Relaxed structures: amorphous SiO2/HfO2 with an oxide layer of 50% Li and 50% Te

Each slab has the added oxide between SiO2 below and HfO2 above. Learned potentials melted, quenched and relaxed it. DFT then relaxed only its middle, for up to 12 steps.

A slab (Hf24Li4O106Si24Te4), relaxed in r2SCAN:
162
Lattice="10.5 0 0 0 10.5 0 0 0 29" pbc="T T F"
O 5.676 0.878 5.221
O 5.989 3.707 5.353
O 4.788 8.552 5.437
O 7.83 5.786 5.628
O 5.156 6.067 5.983
Si 5.198 10.013 6.04
Si 5.959 2.256 6.103
Si 6.423 5.077 6.129
O -0.001 6.681 6.076
O 2.629 6.923 6.115
Si 4.192 7.309 6.343
O 2.158 2.069 6.497
O 1.403 4.589 6.492
Si 8.938 6.659 6.483
O 8.448 8.192 6.476
O 8.978 0.225 6.711
O 7.445 2.252 6.726
O 3.774 10.405 6.709
Si 1.363 6.176 6.815
O 10.113 2.678 7.019
O 6.44 9.789 7.061
O 4.737 2.256 7.203
Si 1.163 3.161 7.179
Si 3.377 1.341 7.293
Si 8.837 1.728 7.323
Si 8.029 9.513 7.269
O 6.666 4.734 7.723
O 4.245 7.67 7.94
O 8.926 6.031 7.994
O 1.363 6.406 8.443
O 6.693 7.176 8.564
O 1.645 3.34 8.734
Si 7.486 5.762 8.677
O 2.813 1.052 8.79
O 8.643 1.626 8.931
O 8.263 9.516 8.879
Si 5.213 7.354 9.181
Si 2.243 2.158 9.807
Si 2.066 7.076 9.814
Si 8.591 0.236 9.854
O 3.795 6.699 10.028
O 1.708 8.703 10.098
O 7.7 5.412 10.207
O 5.447 8.636 10.182
O 9.93 10.213 10.549
O 1.439 1.085 10.731
O 3.329 2.84 10.793
O 7.346 0.085 10.898
Si 0.985 10.012 10.935
O 1.365 6.214 10.986
Si 6.589 9.157 11.232
O 7.653 7.915 11.268
Si 7.701 6.338 11.577
Li 4.291 6.313 11.82
O 5.538 3.248 12.126
Si 4.103 2.444 12.193
O 6.226 5.85 12.165
O 4.317 0.869 12.38
O 8.912 5.94 12.5
O 1.112 9.725 12.513
Si 1.28 5.982 12.601
O 5.987 9.37 12.706
O 2.901 5.638 12.905
Si 6.218 4.417 13.025
O 0.379 4.759 13.153
O 0.873 7.339 13.321
O 3.269 3.103 13.429
Te 4.062 9.668 13.441
O 7.691 4.103 13.532
Si 0.347 8.838 13.698
Li 7.767 10.047 13.665
Si 9.261 4.799 13.762
O 9.308 9.122 13.824
Si 3.507 4.587 14.037
O 5.13 4.797 14.171
O 9.593 3.342 14.703
O 3.29 0.272 14.773
O 4.827 8.683 14.885
O 9.21 5.865 15.044
O 6.836 0.147 15.177
O 0.993 9.114 15.167
O 2.915 4.96 15.432
O 0.54 1.335 15.871
Li 9.424 9.121 15.892
Te 0.333 3.176 16.099
O 7.819 7.89 16.217
Hf 2.015 10.471 16.25
Hf 6.162 9.036 16.323
Te 6.878 1.641 16.536
O 5.007 1.432 16.577
Te 8.201 6.083 16.657
Hf 3.926 5.57 17.07
O 5.253 7.165 17.078
O 9.519 3.134 17.476
O 5.347 4.216 17.517
O 7.548 0.168 17.59
O 9.716 6.288 17.685
O 2.247 9.088 17.749
O 2.246 6.366 17.773
O 9.905 9.017 17.759
O 2.612 1.078 17.864
O 2.792 3.912 17.954
O 5.554 9.424 18.169
Hf 4.14 2.379 18.258
Hf 0.794 7.629 18.322
O 6.262 2.231 18.658
O 7.042 6.204 19.073
Hf 5.547 7.569 19.109
O 0.234 0.99 19.198
O 4.321 5.972 19.294
Hf 6.116 4.417 19.436
Hf 9.457 9.98 19.44
Hf 9.609 2.603 19.46
Hf 2.681 10.161 19.464
Hf 6.375 0.322 19.58
Hf 2.27 5.058 19.569
O 4.341 0.856 19.688
O 8.238 1.102 19.899
O 0.782 6.354 19.855
O 0.784 3.625 20.009
O 4.296 3.551 20.039
O 7.955 3.761 20.008
Li 9.37 5.843 20.013
O 0.821 8.993 19.983
O 7.577 9.015 19.96
O 4.065 8.716 20.054
O 2.529 4.894 21.648
O 6.027 4.897 21.648
O 9.52 4.898 21.649
O 2.528 10.144 21.649
O 6.028 10.148 21.65
O 9.521 10.149 21.651
O 2.533 2.368 21.841
O 6.033 2.371 21.846
O 9.532 2.372 21.846
O 2.534 7.619 21.842
O 6.034 7.621 21.846
O 9.531 7.623 21.846
Hf 0.783 3.485 22.133
Hf 4.283 3.486 22.133
Hf 7.781 3.488 22.136
Hf 0.783 8.735 22.133
Hf 4.284 8.735 22.134
Hf 7.781 8.738 22.137
Hf 2.533 0.899 23.233
Hf 6.033 0.9 23.236
Hf 9.532 0.902 23.235
Hf 2.533 6.148 23.231
Hf 6.033 6.148 23.235
Hf 9.532 6.151 23.234
O 0.779 4.856 23.601
O 4.282 4.854 23.604
O 7.778 4.858 23.608
O 0.779 10.106 23.603
O 4.283 10.105 23.605
O 7.778 10.109 23.61
O 0.785 2.047 23.659
O 4.281 2.047 23.66
O 7.784 2.05 23.661
O 0.785 7.296 23.659
O 4.282 7.296 23.66
O 7.784 7.299 23.662

A slab (Hf24Li4O106Si24Te4), relaxed in r2SCAN:
162
Lattice="10.5 0 0 0 10.5 0 0 0 29" pbc="T T F"
O 1.223 1.496 5.442
O 0.797 4.043 5.435
O 8.543 4.627 5.411
O 10.306 6.548 5.433
O 3.434 2.932 5.726
O 5.775 4.204 5.672
O 0.224 9.252 5.771
Si 10.056 5 5.915
Si 1.808 2.898 6.051
Si 1.114 0.074 6.223
Si 7.151 4.893 6.235
O 6.842 6.506 6.267
O 2.092 7.518 6.263
Si 0.482 7.724 6.315
O 2.669 10.062 6.277
Si 4.738 3.371 6.629
O 4.549 8.046 6.573
Si 3.081 8.616 6.911
Si 5.918 7.465 7.204
O 5.706 2.26 7.399
O 10.038 4.964 7.546
O 0.391 0.531 7.591
O 1.788 3.089 7.688
O 7.397 4.171 7.682
O 6.677 8.809 7.686
O 8.363 1.619 7.776
O 4.088 4.281 7.825
O 0.072 7.45 7.89
Si 7.131 2.637 8.166
Si 9.507 0.617 8.399
O 5.611 6.534 8.496
O 2.691 8.867 8.476
O 8.942 9.605 8.504
Si 2.647 4.184 8.561
O 1.87 5.605 8.55
Si 0.286 5.98 8.571
Si 7.537 9.067 9.031
O 4.404 0.412 9.171
Si 3.106 9.999 9.627
O 6.57 2.229 9.672
O 9.849 1.039 9.928
O 7.576 7.687 9.9
O 1.824 0.401 9.955
O 2.617 3.563 10.042
O 10.241 6.041 10.046
Si 6.243 6.674 10.01
O 6.806 10.162 9.951
Si 5.724 0.868 10.063
O 6.85 5.359 10.733
Si 0.48 0.361 10.913
O 5.065 7.31 10.909
Li 9.458 7.913 11.056
O 3.524 9.415 11.11
O 9.034 3.94 11.294
Si 10.137 5.137 11.392
O 0.149 9.372 11.426
Si 2.575 4.136 11.547
O 5.175 0.926 11.598
O 3.715 5.238 11.569
O 1.103 4.785 11.887
Si 7.867 4.947 11.948
O 0.743 1.385 12.166
O 9.079 6.15 12.164
Si 4.342 6.591 12.205
Si 4.189 10.327 12.31
O 2.846 2.996 12.633
Li 1.504 8.68 12.619
O 3.019 7.24 12.955
O 2.968 0.459 13.154
Si 1.932 1.742 13.229
O 5.498 6.349 13.267
O 4.99 9.373 13.32
O 7.296 4.553 13.356
O 7.462 9.561 13.963
O 1.135 8.169 14.537
Si 5.961 9.312 14.632
O 1.531 2.193 14.68
O 8.613 7.045 14.727
Hf 6.729 6.06 14.808
Te 9.018 8.832 14.813
Te 2.688 7.232 14.957
Li 2.702 3.671 15.082
O 5.944 7.871 15.346
O 2.016 5.516 15.428
Te 7.309 2.907 15.477
O 5.562 10.467 15.685
O 8.186 4.604 15.807
O 5.416 4.956 15.762
O 8.774 1.892 15.869
Li 0.165 2.372 15.959
O 8.201 8.97 16.53
O 6.535 3.098 17.239
O 0.196 3.979 17.38
O 3.492 3.897 17.49
O 3.451 9.171 17.492
O 3.532 1.21 17.609
O 0.559 1.39 17.558
O 7.101 6.175 17.621
O 3.631 6.42 17.636
O 0.123 6.487 17.568
O 0.294 9.215 17.609
Hf 5.106 10.443 17.638
Hf 5.214 5.02 17.747
Hf 9.017 5.204 17.666
Hf 1.864 5.165 17.812
Te 8.93 10.387 17.77
O 7.078 0.56 17.947
Hf 1.887 10.421 18.068
O 5.557 8.829 18.829
O 8.692 3.668 18.924
Hf 0.121 2.612 19.04
Hf 7.035 2.322 19.107
Hf 3.583 2.59 19.115
Hf 7.085 7.532 19.139
Hf 0.173 7.806 19.1
Hf 3.646 7.803 19.075
O 8.691 8.946 19.076
O 5.381 3.673 19.314
O 1.819 3.751 19.345
O 5.255 1.135 19.529
O 1.848 6.437 19.498
O 8.913 6.419 19.525
O 1.917 8.945 19.512
O 8.95 1.224 19.565
O 5.353 6.406 19.574
O 1.892 1.195 19.654
O 0.104 2.32 21.229
O 3.61 2.316 21.223
O 7.115 2.317 21.224
O 0.114 7.572 21.237
O 3.62 7.571 21.229
O 7.114 7.569 21.232
O 0.111 5.046 21.427
O 3.614 5.043 21.414
O 7.114 5.042 21.423
O 0.109 10.291 21.429
O 3.61 10.291 21.422
O 7.114 10.289 21.425
Hf 1.86 0.908 21.712
Hf 5.362 0.905 21.706
Hf 8.86 0.909 21.713
Hf 1.865 6.162 21.713
Hf 5.364 6.16 21.711
Hf 8.861 6.161 21.719
Hf 0.11 3.573 22.813
Hf 3.612 3.573 22.805
Hf 7.111 3.569 22.81
Hf 0.111 8.825 22.823
Hf 3.613 8.822 22.816
Hf 7.112 8.821 22.819
O 1.86 2.281 23.18
O 5.363 2.277 23.175
O 8.858 2.278 23.186
O 1.865 4.721 23.235
O 5.359 4.719 23.236
O 8.86 4.72 23.243
O 1.87 7.53 23.188
O 5.363 7.527 23.189
O 8.861 7.529 23.195
O 1.861 9.973 23.243
O 5.361 9.971 23.239
O 8.86 9.972 23.247

A slab (Hf24Li4O106Si24Te4), relaxed in r2SCAN:
162
Lattice="10.5 0 0 0 10.5 0 0 0 29" pbc="T T F"
O 4.267 8.167 5.317
O 4.216 2.88 5.445
O 5.078 5.465 5.371
O 3.462 0.288 5.56
O 1.594 2.156 5.839
O 9.48 2.924 5.757
O 6.843 3.628 5.809
Si 5.203 6.975 5.996
O 1.657 8.867 5.956
Si 3.172 1.799 6.116
Si 5.261 3.991 6.071
O 6.788 7.422 6.099
Si 3.259 9.254 6.067
O 10.28 0.239 6.192
O 8.656 5.58 6.28
O 9.494 8.159 6.328
Si 0.085 1.847 6.388
Si 8.335 3.964 6.384
Si 0.212 9.227 6.679
Si 8.275 7.118 6.76
O 4.516 6.729 7.436
O 3.715 9.208 7.638
O 3.427 1.845 7.727
O 4.916 3.97 7.683
O 0.013 2.103 7.99
O 8.313 3.641 7.965
O 0.502 9.185 8.298
O 8.092 7.309 8.38
Si 3.869 7.798 8.435
Si 4.4 2.756 8.656
Si 9.313 2.744 8.858
O 2.362 7.375 8.863
O 5.733 1.923 9.051
Si 0.976 8.028 9.342
O 10.393 6.825 9.418
O 8.377 1.661 9.603
O 10.105 3.789 9.794
Si 8.826 7.046 9.78
O 4.647 7.989 9.848
O 3.479 3.219 9.888
Si 6.898 1.985 10.229
O 8.193 5.783 10.526
O 8.711 8.432 10.668
O 1.027 8.74 10.817
O 7.005 3.484 10.879
Si 2.891 2.739 11.324
Si 0.206 3.896 11.272
O 6.691 0.89 11.395
Si 4.349 7.86 11.442
O 1.256 2.658 11.458
O 1.132 5.2 11.547
Si 7.932 4.61 11.604
O 3.493 1.309 11.666
O 3.255 6.681 11.694
Te 10.005 8.847 12.033
O 5.705 7.345 12.146
O 3.853 9.243 12.103
O 9.35 3.991 12.177
O 3.368 3.99 12.278
Si 2.536 5.402 12.319
O 10.041 7.187 12.71
Si 3.75 0.199 12.842
O 7.151 5.261 12.855
Si 6.711 0.767 13.029
Si 6.266 6.498 13.399
O 5.176 0.584 13.486
O 7.544 9.938 13.505
O 7.406 2.11 13.611
O 2.564 0.281 13.912
O 2.276 5.58 13.934
O 5.033 5.809 14.238
Li 0.423 6.478 14.192
O 7.067 7.485 14.36
Si 7.282 9.034 14.889
Te 7.286 3.268 15.203
Te 3.668 4.875 15.191
O 0.556 7.897 15.308
O 6.075 9.573 15.73
Te 1.949 0.542 15.847
O 5.679 2.621 15.764
O 8.664 9.024 15.768
O 2.908 2.127 16.134
O 8.491 2.308 16.211
Si 9.755 7.838 16.204
Li 2.104 7.88 16.222
Li 4.777 8.415 16.214
O 3.317 6.319 16.253
O 9.064 6.38 16.306
O 3.094 9.579 16.299
Li 5.741 0.782 16.539
O 10.032 8.293 17.76
O 4.466 4.317 17.905
O 1.906 0.667 18.003
O 7.209 4.285 17.953
O 4.585 7.842 18.025
O 7.16 0.729 18.074
O 4.449 0.774 18.072
O 9.706 0.77 18.067
O 9.72 4.184 18.052
O 2.006 4.334 18.077
Hf 8.496 5.87 18.206
O 2.076 7.769 18.153
O 7.444 7.784 18.17
Hf 8.572 2.488 18.326
Hf 3.299 2.587 18.276
Hf 3.304 6.041 18.441
Hf 8.495 9.621 18.419
Hf 3.349 9.522 18.478
Hf 0.622 4.288 19.54
Hf 5.897 4.288 19.532
O 10.016 6.158 19.545
Hf 0.582 0.785 19.597
Hf 5.852 0.813 19.61
Hf 0.647 7.847 19.583
Hf 5.972 7.775 19.576
O 4.743 2.591 19.758
O 4.773 6.032 19.813
O 2.046 2.49 19.935
O 10.015 2.519 19.853
O 4.791 9.525 19.898
O 9.946 9.523 19.9
O 7.276 2.553 19.987
O 7.284 5.966 19.997
O 2.02 9.565 20.044
O 2.008 6.035 20.055
O 7.278 9.56 20.056
O 0.881 0.788 21.699
O 6.13 0.785 21.699
O 0.881 4.286 21.701
O 6.128 4.287 21.701
O 0.88 7.787 21.698
O 6.131 7.783 21.698
O 3.408 0.788 21.9
O 8.661 0.784 21.899
O 3.408 4.29 21.899
O 8.658 4.282 21.9
O 3.409 7.788 21.897
O 8.659 7.785 21.896
Hf 2.298 2.538 22.183
Hf 7.547 2.533 22.185
Hf 2.297 6.039 22.184
Hf 7.548 6.034 22.183
Hf 2.298 9.537 22.184
Hf 7.549 9.536 22.183
Hf 4.883 0.786 23.286
Hf 10.137 0.783 23.286
Hf 4.883 4.287 23.287
Hf 10.134 4.282 23.286
Hf 4.886 7.786 23.285
Hf 10.133 7.783 23.285
O 0.932 2.535 23.657
O 3.738 2.539 23.712
O 6.178 2.535 23.655
O 8.991 2.533 23.711
O 0.932 6.037 23.657
O 3.741 6.04 23.71
O 6.182 6.038 23.658
O 8.991 6.034 23.708
O 0.932 9.535 23.657
O 3.74 9.536 23.71
O 6.181 9.538 23.655
O 8.991 9.534 23.71

A slab (Hf24Li4O106Si24Te4), relaxed in r2SCAN:
162
Lattice="10.5 0 0 0 10.5 0 0 0 29" pbc="T T F"
O 6.141 0.869 5.373
O 4.824 8.987 5.494
O 6.362 3.542 5.6
O 5.346 5.989 5.551
O 8.602 1.873 5.66
O 3.577 0.885 5.993
Si 7.016 2.098 6
Si 4.957 0.007 6.101
O 0.947 1.643 6.134
O 10.083 3.88 6.123
O 1.465 5.712 6.227
O 9.335 6.486 6.184
Si 5.143 7.518 6.161
Si 9.977 2.309 6.469
Si 5.979 4.816 6.529
O 6.708 7.78 6.641
Si 10.425 5.354 6.679
Si 2.174 0.802 6.814
O 1.809 9.721 6.786
O 3.753 7.246 7.024
Si 7.979 6.825 7.059
O 7.331 5.355 7.248
Si 2.366 6.455 7.378
O 6.782 2.084 7.612
O 5.356 10.391 7.699
O 5.014 4.557 7.81
O 1.222 7.476 7.923
O 9.706 1.882 8.015
Si 1.21 9.049 8.133
O 10.347 5.186 8.295
O 2.41 1.189 8.41
O 8.545 7.534 8.379
O 10.334 9.829 8.408
Si 6.513 0.741 8.47
O 2.702 5.34 8.505
O 7.905 10.429 8.488
Si 9.359 0.531 8.849
Si 4.13 4.897 9.126
O 2.324 9.417 9.251
O 3.982 3.402 9.754
Si 9.913 4.657 9.784
Li 4.036 8.91 9.757
O 5.985 1.446 9.858
Si 9.142 7.445 9.945
Si 2.188 0.473 10.012
O 8.887 3.419 10.076
O 4.687 5.983 10.197
O 0.176 7.96 10.296
O 5.725 9.037 10.277
O 9.223 0.861 10.416
O 1.197 1.73 10.365
O 9.106 5.907 10.419
Si 4.625 2.107 10.482
O 3.668 0.83 10.635
O 0.779 4.317 10.608
O 8.186 8.177 11.049
O 2.817 7.55 11.098
Si 8.854 2.25 11.253
Te 7.054 9.721 11.288
Si 0.975 2.905 11.407
Si 1.372 8.38 11.377
O 1.585 9.979 11.38
Si 3.973 6.516 11.586
O 4.818 2.796 11.983
O 7.583 2.036 12.132
O 10.118 2.601 12.233
O 3.477 5.168 12.326
O 2.178 2.936 12.459
O 5.008 7.205 12.617
Si 3.587 3.613 12.737
O 0.967 7.79 12.827
Li 6.451 3.126 12.851
O 6.376 9.411 13.047
Si 5.579 8.19 13.786
O 3.882 3.411 14.284
O 0.571 5.531 14.338
Si 0.698 7.149 14.286
Te 8.315 6.317 14.409
O 6.763 3.627 14.646
O 6.782 7.426 14.62
O 9.626 7.692 14.607
O 4.468 8.778 14.77
O 1.77 7.704 15.351
Te 7.655 2.212 15.51
Te 1.128 3.995 15.837
Hf 4.778 3.748 15.963
O 5.884 1.796 16.106
O 8.451 5.797 16.146
O 5.483 5.495 16.233
Hf 3.052 8.972 16.235
O 2.828 4.705 16.381
O 8.3 3.255 16.909
O 0.518 5.302 17.048
O 1.527 9.705 17.348
O 1.01 2.722 17.361
O 3.788 7.657 17.549
O 4.111 10.243 17.5
O 4.186 2.674 17.662
O 7.561 7.628 17.77
Hf 5.912 6.312 17.983
Hf 9.318 6.275 17.966
Hf 5.532 1.051 18.1
O 7.48 1.156 18.052
Hf 2.286 6.183 18.088
Li 2.39 0.812 18.169
O 0.501 7.342 18.169
O 6.959 4.862 18.73
O 4.212 5.381 18.672
Hf 7.849 2.942 18.937
O 9.445 4.54 19.054
Hf 0.828 9.079 19.18
O 9.444 9.719 19.231
Hf 0.566 3.249 19.268
Hf 3.833 3.594 19.423
O 1.979 4.708 19.374
Hf 4.061 8.898 19.36
Hf 7.697 8.863 19.369
O 5.874 9.968 19.384
O 5.765 2.408 19.693
O 2.513 10.069 19.726
O 9.444 2.108 19.817
O 2.334 2.23 19.788
O 8.939 7.121 19.83
O 5.754 7.445 19.772
O 2.446 7.47 19.757
Li 8.054 5.377 20.122
O 0.584 3.385 21.459
O 4.078 3.388 21.457
O 7.586 3.385 21.456
O 0.583 8.634 21.454
O 4.078 8.637 21.454
O 7.586 8.635 21.451
O 0.587 0.858 21.649
O 4.086 0.862 21.648
O 7.587 0.86 21.65
O 0.589 6.107 21.65
O 4.085 6.111 21.649
O 7.588 6.109 21.644
Hf 2.336 1.979 21.942
Hf 5.837 1.977 21.94
Hf 9.338 1.976 21.942
Hf 2.336 7.228 21.94
Hf 5.838 7.226 21.935
Hf 9.338 7.226 21.937
Hf 0.587 4.641 23.043
Hf 4.086 4.644 23.04
Hf 7.588 4.643 23.037
Hf 0.586 9.89 23.039
Hf 4.085 9.893 23.038
Hf 7.587 9.889 23.037
O 9.337 3.349 23.412
O 2.335 3.352 23.413
O 5.835 3.352 23.408
O 2.334 8.601 23.41
O 5.836 8.601 23.403
O 9.336 8.598 23.406
O 2.337 0.543 23.468
O 5.836 0.541 23.467
O 9.337 0.539 23.468
O 2.339 5.794 23.47
O 5.839 5.792 23.464
O 9.335 5.792 23.466

A slab (Hf24Li4O106Si24Te4), relaxed in r2SCAN:
162
Lattice="10.5 0 0 0 10.5 0 0 0 29" pbc="T T F"
O 1.266 4.502 5.395
O 0.423 7.21 5.504
O 9.204 5.132 5.572
O 2.024 1.841 5.721
O 6.231 4.824 5.76
O 7.524 7.031 5.829
O 1.295 9.807 5.789
O 9.134 9.117 5.944
O 6.347 9.361 5.91
Si 0.225 5.643 5.96
O 3.734 3.728 6.104
Si 2.143 3.384 6.224
Si 7.704 5.474 6.167
Si 0.193 8.676 6.229
O 3.873 10.435 6.312
Si 7.675 8.526 6.391
Si 2.305 0.413 6.454
Si 4.957 4.532 6.789
Si 5.14 9.681 6.986
O 4.251 5.845 7.427
O 0.579 5.734 7.554
O 7.866 5.01 7.715
O 4.654 8.32 7.725
O 1.551 3.405 7.766
O 0.396 8.59 7.82
O 2.048 0.667 8.038
O 5.615 3.677 8.006
O 7.579 8.41 8.016
O 5.914 10.472 8.187
O 7.849 2.363 8.455
Si 7.139 3.821 8.535
Si 4.088 7.032 8.515
Si 1.022 4.642 8.678
O 2.556 7.418 8.865
Si 7.001 9.549 9.01
Si 1.189 8.236 9.168
O 8.197 0.047 9.407
Si 2.162 0.544 9.616
O 2.558 4.736 9.585
O 10.4 4.348 9.71
O 3.797 0.456 9.769
O 5.019 6.864 9.788
Si 7.724 1.513 9.855
O 1.63 9.56 9.964
O 7.002 4.15 10.152
O 0.253 7.597 10.387
O 6.622 8.835 10.391
O 6.214 1.442 10.496
O 1.429 1.589 10.546
Li 0.01 2.811 10.58
Si 4.652 1.222 10.864
Si 3.271 4.112 10.889
Si 5.888 7.535 10.952
O 8.701 1.949 11.093
O 3.912 2.635 11.115
O 4.655 4.939 11.273
Si 6.266 4.813 11.425
O 6.82 6.349 11.555
O 4.983 8.118 12.133
O 9.111 10.009 12.068
O 4.505 0.316 12.21
O 2.322 4.469 12.194
Te 10.26 8.269 12.182
Li 1.358 0.999 12.279
Si 8.908 1.043 12.459
Te 2.576 6.345 12.664
O 1.097 9.44 12.779
O 6.475 4.015 12.871
Si 4.777 9.447 13.023
O 0.763 6.684 13.077
O 10.177 1.741 13.189
O 7.707 1.246 13.509
O 3.561 8.963 13.944
O 6.082 9.749 13.937
O 1.906 1.424 14.169
Te 5.052 3.643 14.159
O 3.427 5.974 14.244
Si 6.602 0.679 14.523
O 5.409 1.811 14.479
Si 0.409 1.838 14.666
Hf 1.992 9.927 14.747
O 6.181 6.804 14.841
Li 4.392 7.361 15.054
Te 7.91 7.295 15.163
O 10.475 3.165 15.438
O 8.383 5.472 15.451
O 0.989 8.4 15.467
O 0.12 0.575 15.701
O 5.838 4.12 15.764
O 1.054 5.724 15.906
O 7.09 0.384 16.01
O 3.251 10.276 16.19
Si 0.909 7.213 16.521
Hf 10.032 4.723 16.576
O 7.464 7.423 17.017
Hf 6.605 5.396 17.156
O 9.904 7.141 17.16
O 1.735 1.882 17.718
O 8.673 2.021 17.684
O 5.045 6.521 17.683
O 2.036 7.292 17.671
Hf 10.42 0.78 17.773
O 5.122 1.37 17.934
Hf 3.23 0.393 17.997
Hf 7.088 0.51 17.986
O 8.476 4.919 17.96
Li 3.314 5.81 18.16
O 8.975 9.867 18.174
O 1.287 9.934 18.398
O 0.183 4.075 18.463
O 6.416 4.032 18.645
Hf 8.666 7.923 18.71
O 6.539 9.272 18.714
O 3.435 4 18.866
O 3.722 9.253 19.024
Hf 8.6 3.285 19.191
Hf 5.217 7.808 19.201
Hf 5.029 2.827 19.337
Hf 1.709 3.086 19.325
Hf 1.845 8.252 19.389
O 7.049 6.88 19.627
O 7.021 1.784 19.692
O 10.374 1.827 19.666
O 10.424 7.492 19.687
O 3.31 1.616 19.77
O 3.401 6.872 19.777
O 1.683 5.119 21.298
O 5.187 5.111 21.301
O 8.683 5.114 21.298
O 1.678 10.365 21.297
O 5.184 10.361 21.303
O 8.675 10.364 21.301
O 1.683 2.389 21.499
O 5.184 2.386 21.506
O 8.681 2.39 21.502
O 1.681 7.641 21.483
O 5.18 7.635 21.491
O 8.678 7.639 21.488
Hf 3.431 1.275 21.793
Hf 6.932 1.272 21.794
Hf 10.43 1.275 21.787
Hf 3.429 6.522 21.781
Hf 6.93 6.52 21.781
Hf 10.43 6.524 21.776
Hf 1.684 3.861 22.884
Hf 5.185 3.857 22.888
Hf 8.685 3.86 22.886
Hf 1.68 9.105 22.877
Hf 5.181 9.103 22.881
Hf 8.68 9.104 22.88
O 10.432 5.15 23.249
O 3.433 2.709 23.32
O 6.935 2.707 23.322
O 10.434 2.709 23.314
O 3.431 5.148 23.253
O 6.935 5.147 23.256
O 3.428 7.953 23.307
O 6.93 7.951 23.308
O 10.431 7.954 23.303
O 3.426 10.393 23.255
O 6.929 10.392 23.261
O 10.426 10.394 23.252

A slab (Hf24Li4O106Si24Te4), relaxed in r2SCAN:
162
Lattice="10.5 0 0 0 10.5 0 0 0 29" pbc="T T F"
O 4.432 2.27 5.283
O 1.666 3.479 5.4
O 6.175 0.134 5.568
O 9.395 3.806 5.627
O 7.003 2.709 5.701
Si 5.783 1.675 6.01
Si 3.135 2.977 6.016
O 8.606 9.774 5.952
O 7.207 5.324 6.243
O 6.801 7.912 6.225
O 0.163 8.031 6.275
Si 0.353 3.848 6.351
Si 7.929 3.869 6.354
Si 7.053 9.508 6.395
O 0.58 0.2 6.509
O 3.737 4.37 6.581
O 2.503 6.864 6.728
Si 10.016 9.482 6.692
O 2.725 1.775 7.022
O 0.433 5.36 6.968
Si 6.63 6.561 7.13
Si 0.928 6.899 7.181
Si 3.577 5.791 7.327
O 5.041 6.431 7.419
Si 1.262 1.297 7.511
O 0.365 2.667 7.498
O 5.627 1.62 7.645
O 8.175 3.65 7.94
O 6.676 9.743 7.968
O 9.646 9.429 8.26
O 7.392 6.573 8.575
Si 6.426 0.661 8.702
O 0.65 7.372 8.736
O 2.892 5.455 8.758
O 1.536 0.612 8.94
O 7.923 1.244 8.965
Si 8.092 2.802 9.314
Si 10.28 8.561 9.472
O 5.5 0.299 9.92
Si 8.137 6.62 10.022
O 6.797 3.161 10.21
O 4.702 4.471 10.172
O 9.258 5.468 10.236
O 8.961 7.988 10.237
O 9.324 2.97 10.336
Si 3.179 4.979 10.261
Si 1.541 0.278 10.514
O 0.617 9.432 10.562
O 2.358 3.676 10.755
O 3.077 0.004 10.93
Si 5.494 3.442 11.108
Si 4.568 0.535 11.201
O 2.984 6.255 11.228
Si 9.477 4.258 11.307
O 7.05 6.495 11.274
O 1.05 1.512 11.44
O 4.664 2.12 11.521
Li 5.885 8.295 11.884
Si 1.557 2.969 11.985
O 0.312 4.019 12.16
O 5.217 10.044 12.278
O 5.868 4.276 12.436
O 8.387 4.556 12.468
Si 7.011 5.397 12.546
Si 3.235 6.516 12.821
O 4.731 7.206 12.979
O 2.158 7.63 13.307
O 2.251 2.746 13.436
O 3.329 5.112 13.569
O 6.844 6.188 13.944
Si 5.486 10.227 13.938
O 6.298 8.791 14.135
O 6.31 0.998 14.188
Si 5.676 7.317 14.363
O 1.299 10.052 14.611
O 3.962 10.151 14.56
Li 2.35 1.13 14.795
Te 9.633 7.312 14.841
O 9.7 5.406 14.88
Te 2.497 8.749 14.982
Te 2.587 3.924 15.107
Te 9.671 3.487 15.316
Li 6.147 2.279 15.353
O 4.092 2.918 15.554
O 4.915 7.005 15.714
O 1.188 2.518 15.765
O 7.911 2.985 15.812
O 0.706 7.573 15.85
O 8.181 7.61 15.914
Li 6.013 5.362 16.311
O 9.945 3.862 17.166
O 2.708 9 17.518
O 6.152 1.305 17.6
O 2.69 3.801 17.612
O 6.067 3.819 17.55
O 6.208 8.962 17.631
O 2.719 1.267 17.693
O 9.654 1.407 17.742
O 2.706 6.524 17.722
O 9.716 9.034 17.713
O 6.282 6.459 17.787
O 9.718 6.529 17.813
Hf 1.018 2.483 17.941
Hf 7.825 2.48 17.9
Hf 4.5 7.743 17.918
Hf 4.394 2.582 17.966
Hf 0.932 7.803 18.022
Hf 7.977 7.836 18.027
Hf 6.176 10.374 19.145
O 8.031 3.995 19.202
Hf 6.197 5.106 19.229
Hf 2.682 5.161 19.185
Hf 9.716 5.181 19.227
Hf 2.718 10.36 19.163
Hf 9.698 10.421 19.183
O 0.875 3.983 19.336
O 4.431 9.212 19.375
O 0.991 9.258 19.446
O 4.416 3.981 19.45
O 7.935 9.291 19.466
O 0.968 1.262 19.622
O 4.465 1.274 19.608
O 7.871 1.288 19.611
O 4.473 6.519 19.61
O 0.971 6.517 19.67
O 7.96 6.51 19.691
O 2.699 0.121 21.315
O 6.2 0.125 21.315
O 9.707 0.121 21.316
O 2.698 5.371 21.316
O 6.197 5.374 21.314
O 9.707 5.372 21.316
O 2.699 2.649 21.511
O 9.696 2.649 21.513
O 6.195 2.652 21.508
O 2.695 7.899 21.515
O 6.195 7.901 21.511
O 9.692 7.898 21.514
Hf 0.947 1.536 21.799
Hf 4.446 1.538 21.799
Hf 7.945 1.539 21.8
Hf 0.944 6.786 21.802
Hf 4.444 6.788 21.8
Hf 7.943 6.788 21.802
Hf 2.698 4.123 22.9
Hf 6.196 4.123 22.899
Hf 9.699 4.123 22.9
Hf 2.696 9.373 22.901
Hf 6.196 9.374 22.9
Hf 9.696 9.372 22.901
O 0.948 0.166 23.273
O 4.446 0.168 23.271
O 7.948 0.168 23.27
O 0.948 2.977 23.323
O 4.448 2.977 23.325
O 7.944 2.978 23.324
O 0.948 5.417 23.275
O 4.446 5.419 23.273
O 7.947 5.417 23.271
O 0.943 8.226 23.325
O 4.447 8.228 23.326
O 7.942 8.227 23.328
